Relaxed crystal structures

Sr3PbAl2Sb2O12 (Pn-3m), relaxed in r2SCAN:
{"group": "Pn-3m", "origin": 2, "cell": {"a": 7.788}, "sites": [["Pb", "2a", 0.25, 0.25, 0.25], ["Sr", "6d", 0.25, 0.75, 0.75], ["Al", "4b", 0, 0, 0], ["Sb", "4c", 0.5, 0.5, 0.5], ["O", "24k", 0.9984, 0.9984, 0.2465]]}

Sr3PbAl2Sb2O12 (P-4m2), relaxed in r2SCAN:
{"group": "P-4m2", "cell": {"a": 5.506, "c": 7.79}, "sites": [["Pb", "1a", 0, 0, 0], ["Sr", "1b", 0.5, 0.5, 0], ["Sr", "1c", 0.5, 0.5, 0.5], ["Sr", "1d", 0, 0, 0.5], ["Al", "2g", 0, 0.5, 0.2512], ["Sb", "2g", 0, 0.5, 0.7496], ["O", "2g", 0, 0.5, 0.0036], ["O", "2g", 0, 0.5, 0.4966], ["O", "8l", 0.2481, 0.2552, 0.2523]]}

Ba2Sr4Al3Sb3O18 (P-3m1), relaxed in r2SCAN:
{"group": "P-3m1", "cell": {"a": 5.546, "c": 13.569}, "sites": [["Ba", "2c", 0, 0, 0.2499], ["Sr", "2d", "2/3", "1/3", 0.082], ["Sr", "2d", "1/3", "2/3", 0.418], ["Al", "1a", 0, 0, 0], ["Al", "2d", "2/3", "1/3", 0.334], ["Sb", "2d", "1/3", "2/3", 0.1661], ["Sb", "1b", 0, 0, 0.5], ["O", "6i", 0.1665, 0.8335, 0.0801], ["O", "6i", 0.5021, 0.4979, 0.251], ["O", "6i", 0.8293, 0.1707, 0.4177]]}

Ba2Sr4Al3Sb3O18 (P-3m1), relaxed in r2SCAN:
{"group": "P-3m1", "cell": {"a": 5.599, "c": 13.805}, "sites": [["Ba", "2c", 0, 0, 0.2499], ["Sr", "2d", "1/3", "2/3", 0.0934], ["Sr", "2d", "1/3", "2/3", 0.3963], ["Al", "1a", 0, 0, 0], ["Al", "2d", "2/3", "1/3", 0.3507], ["Sb", "2d", "2/3", "1/3", 0.156], ["Sb", "1b", 0, 0, 0.5], ["O", "6i", 0.8355, 0.1645, 0.0779], ["O", "6i", 0.513, 0.487, 0.252], ["O", "6i", 0.8319, 0.1681, 0.419]]}

Ba2Sr4Al3Sb3O18 (I4/mmm), relaxed in r2SCAN:
{"group": "I4/mmm", "cell": {"a": 5.54, "c": 23.545}, "sites": [["Ba", "4d", 0, 0.5, 0.25], ["Sr", "8g", 0, 0.5, 0.0819], ["Al", "2a", 0, 0, 0], ["Al", "4e", 0, 0, 0.3363], ["Sb", "4e", 0, 0, 0.1646], ["Sb", "2b", 0, 0, 0.5], ["O", "4e", 0, 0, 0.0809], ["O", "4e", 0, 0, 0.2502], ["O", "4e", 0, 0, 0.4166], ["O", "8h", 0.247, 0.247, 0], ["O", "16m", 0.2535, 0.2535, 0.1632]]}
